Triclinic Ge4Te3SSe4 from first principles

This crystal was modelled from GeSSe (P21/c; itself a constructed crystal) by replacing 75% of the S by Te in an ordered pattern.

Method
The geometry is from rev-vdW-DF2 (VASP, 500 eV cutoff). Single-point runs followed with the hybrid HSE06+D3(BJ) (VASP).

Computing times, on virtual CPUs of a shared Intel Xeon server
Method | k-points | One run
rev-vdW-DF2 (VASP) | 4×3×4 | not given
r2SCAN+D3(BJ) (GPAW) | 4×3×4 | 8.4 min on 2 CPUs
HSE06+D3(BJ) (VASP) | 2×2×2 | not given
One run is the wall time to compute the 12-atom cell from scratch, at fixed geometry with those k-points, plus any analysis of its bands, orbitals and charges, which differs between methods.

An atom moved by 1.0 Å as the cell relaxed, so its bonds may not be those that it was built with. The cell's proportions changed by 54% as it relaxed. Spin-orbit coupling is left out of the properties listed below, though the crystal holds Te. The formation energy's elemental references include the S8 molecule.

Structure
data_Ge4Te3SSe4
_symmetry_space_group_name_H-M 'P1'
_symmetry_Int_Tables_number 1
_cell_length_a 6.775
_cell_length_b 7.517
_cell_length_c 7.927
_cell_angle_alpha 100
_cell_angle_beta 92.45
_cell_angle_gamma 116.3
loop_
_atom_site_label
_atom_site_fract_x
_atom_site_fract_y
_atom_site_fract_z
Te1 0.3981 0.7157 0.0267
Te2 0.5937 0.289 0.9542
S1 0.0545 0.2637 0.6698
Te3 0.919 0.735 0.3739
Ge1 0.8285 0.8759 0.1168
Ge2 0.1596 0.1403 0.8796
Ge3 0.6806 0.1259 0.6636
Ge4 0.3329 0.858 0.3328
Se1 0.4743 0.7583 0.5665
Se2 0.5659 0.2219 0.4191
Se3 0.0542 0.2423 0.1535
Se4 0.9389 0.7741 0.8434

Stability
At 0 K, the machine-learned potential PET-MAD-S 1.6+D3(BJ) finds no imaginary vibration in a supercell of 24 atoms.

Properties
Method | Band gap (eV) | Formation energy (eV/atom) | Volume per atom (Å³)
rev-vdW-DF2 | 0.67 | −0.132 | 29.43
HSE06+D3(BJ) | 1.38 | n/a | n/a

In rev-vdW-DF2 the gap is indirect; the valence edge is mainly Te p; the conduction edge is mainly Se p, Ge s and Te p.